Relaxed point defects in Li6ErB3O9 (P21/c)

Each is one defect in a periodic cell, named by the atoms that it adds and removes. Nearby atoms may have rearranged, and its site needn't be the most stable one. Unless it was free, the lattice is the bulk crystal's, which may come from another functional.

One O vacancy (B36Er12Li72O107, charge +1, atomic moments summing to 0.5 μB), loosely relaxed in r2SCAN:
227
Lattice="-8.8523 0 6.3775 3.6836 0 12.7192 0 16.2657 0" pbc="T T T"
O -0.407 9.607 0.587
Li -0.004 0.518 1.062
B 0.094 14.406 1.186
O 0.185 13.047 1.432
O -2.01 7.018 1.467
O -1.012 4.904 1.7
B -0.968 6.26 1.968
Li -0.959 8.632 2.107
O -0.46 1.428 2.652
O 0.036 6.872 2.681
Li -2.167 0.559 2.825
O -2.481 12.944 2.798
Li -1.237 3.344 2.904
O -3.495 15.055 2.916
B 0.659 1.978 3.198
B -2.378 14.278 3.175
O -4.55 10.927 3.396
Li -0.488 12.908 3.46
Li 0.401 15.753 3.519
O 0.743 3.312 3.563
Li -3.63 8.993 3.719
O -1.777 9.415 3.699
O -1.247 14.799 3.726
Li -2.632 11.467 4.037
Er -4.116 3.101 4.157
B -4.12 5.948 4.242
O -5.738 13.234 4.212
Li -0.839 7.641 4.273
Li -4.22 16.192 4.31
O -4.162 7.298 4.377
B -0.767 10.008 4.412
O -2.856 1.111 4.645
O -0.682 11.367 4.652
O -1.904 3.239 4.907
O 0.256 9.233 4.933
B -1.827 1.88 5.156
O -3.997 5.12 5.342
B -5.622 14.05 5.319
O -5.627 15.399 5.252
Li -1.751 15.763 5.276
Li -5.512 8.093 5.387
Er -5.584 11.224 5.376
Er 1.526 11.191 5.429
Li 0.04 3.334 5.517
Li -7.065 3.401 5.483
Li 1.031 0.828 5.785
Li -6.095 0.887 5.801
O -1.327 6.685 5.829
O -7.946 1.295 5.889
O -0.809 1.287 5.862
Li -3.007 7.593 6.038
O -3.341 11.441 5.989
Li -2.092 4.789 6.088
O -5.184 2.863 6.181
O -4.408 9.37 6.213
B -0.198 6.145 6.367
B -3.257 10.118 6.4
B -7.354 6.261 6.477
O -5.433 13.402 6.537
O 1.718 13.408 6.53
O 0.935 6.905 6.609
Li -7.721 8.625 6.576
O -0.107 4.813 6.745
O -7.187 4.912 6.706
Li -0.443 8.662 6.723
Li -8.512 11.481 6.654
Li -1.357 11.474 6.652
O -2.124 9.572 6.919
O -2.632 14.969 6.851
Li -4.467 15.423 6.901
O -6.344 7.108 6.96
Li -3.493 12.922 7.213
Li -1.688 0.492 7.439
B -4.958 2.224 7.39
Er -4.963 5.036 7.366
O 0.523 11.154 7.416
O -4.942 0.877 7.471
Li 2.045 8.186 7.474
O -6.595 11.109 7.479
B -1.624 14.379 7.57
Li -5.014 8.274 7.656
O -3.71 7.01 7.841
O -1.56 13.024 7.84
O -2.747 4.889 8.096
O -0.592 15.148 8.077
O -7.723 15.175 8.085
Li -6.363 0.12 8.411
Li 0.777 0.073 8.401
B -2.673 6.246 8.352
O 0.637 8.981 8.412
O -4.821 3.037 8.503
O 2.299 3 8.495
Li -2.543 8.622 8.493
B -6.4 10.32 8.537
B 0.647 10.33 8.519
Er -6.473 13.279 8.53
Er 0.675 13.18 8.562
Li -7.962 4.74 8.69
Li -0.805 4.773 8.696
Li -6.969 7.1 8.918
O -2.176 1.435 9.005
Li 0.19 7.243 8.992
O -1.666 6.842 9.065
Li -3.875 0.571 9.176
O -4.264 12.94 9.185
O -5.224 15.078 9.233
O 1.906 15.063 9.248
Li -2.938 3.333 9.273
O 1.105 5.288 9.349
O -6.066 5.249 9.364
B -1.05 1.974 9.55
B -4.125 14.281 9.532
O 0.863 10.952 9.738
O -7.06 1.224 9.837
O 0.079 1.214 9.796
O -6.248 10.655 9.813
Li -2.203 12.933 9.839
O -0.964 3.306 9.93
Li -1.304 15.72 9.891
O -3.458 9.409 10.048
Li 1.793 9.015 10.079
O -2.997 14.796 10.086
Li -5.26 9.058 10.403
Li -4.319 11.499 10.443
Li 2.77 11.483 10.387
Er -5.839 3.101 10.538
Er 1.294 3.09 10.511
B -5.84 5.943 10.541
O -5.859 7.306 10.526
B 1.324 5.925 10.563
O 1.339 7.276 10.641
Li -2.526 7.643 10.646
O -7.388 13.157 10.571
O -0.33 13.243 10.581
Li -5.935 16.196 10.66
Li 1.191 16.203 10.654
B -2.461 10.019 10.766
O -4.57 1.115 10.992
O 2.56 1.127 10.988
O -2.408 11.377 11.02
O -3.629 3.245 11.271
O -1.432 9.26 11.283
B -3.548 1.885 11.519
Li -7.234 8.044 11.585
Li -0.073 8.071 11.572
O -7.341 15.356 11.554
O -0.225 15.417 11.589
Li -3.461 15.776 11.641
O 1.462 5.119 11.675
O -5.666 5.204 11.689
B -7.312 14.009 11.671
B -0.209 14.068 11.683
Er -0.181 11.23 11.756
Li -1.672 3.341 11.88
Li -0.691 0.877 12.181
O -2.54 1.296 12.236
O -3.047 6.698 12.198
O 2.06 11.449 12.345
Li 3.327 4.816 12.401
Li -4.802 7.388 12.365
Li 2.333 7.566 12.355
O -6.037 9.286 12.446
O -5.079 11.424 12.355
O 0.244 2.843 12.533
O -6.864 2.873 12.541
Li -3.798 4.778 12.462
O 1.05 9.335 12.453
B -1.912 6.153 12.722
B -4.946 10.096 12.746
B 2.154 10.117 12.726
O -0.773 6.905 12.929
O 0.005 13.446 12.905
Li -3.057 11.469 13.039
O -1.828 4.823 13.112
Li -2.172 8.664 13.08
O -4.346 14.98 13.21
O 2.772 15 13.199
O -3.819 9.618 13.325
Li -6.202 15.377 13.263
Li 0.918 15.401 13.261
Li -5.21 12.909 13.586
Li 1.9 12.93 13.567
B -6.678 2.207 13.747
Er -6.707 5.021 13.711
Er 0.424 5.041 13.691
Li -3.417 0.493 13.803
O -6.682 0.856 13.802
O 0.457 0.865 13.845
B 0.45 2.214 13.753
Li 0.295 8.183 13.823
O -1.175 11.162 13.785
B -3.34 14.387 13.928
O -5.451 7.003 14.21
O -3.27 13.029 14.185
O -4.484 4.878 14.435
O -2.31 15.155 14.443
B -4.42 6.23 14.714
Li -0.946 0.072 14.786
Li -4.339 8.611 14.817
O -1.089 8.975 14.771
O 0.578 3.033 14.861
B -1.072 10.325 14.878
Er -1.048 13.185 14.92
Li -2.533 4.797 15.05
O -3.899 1.442 15.363
O -3.418 6.819 15.439
Li -1.597 7.29 15.437
Li -5.606 0.575 15.536
O -5.931 12.956 15.533
Li -4.67 3.329 15.612
O -0.604 5.339 15.727
B -2.775 1.981 15.911
B -5.828 14.293 15.899
O -1.657 1.214 16.188
Li -3.94 12.93 16.188
O -2.677 3.319 16.269
Li -3.024 15.72 16.255
O -5.208 9.431 16.393
O -4.704 14.819 16.456
Li -4.32 7.641 16.95
B -4.202 10.02 17.111
O -4.128 11.373 17.39
O -5.324 3.251 17.623
O -3.177 9.243 17.628
B -5.26 1.893 17.883
Li -5.193 15.791 17.998
O -4.761 6.781 18.57
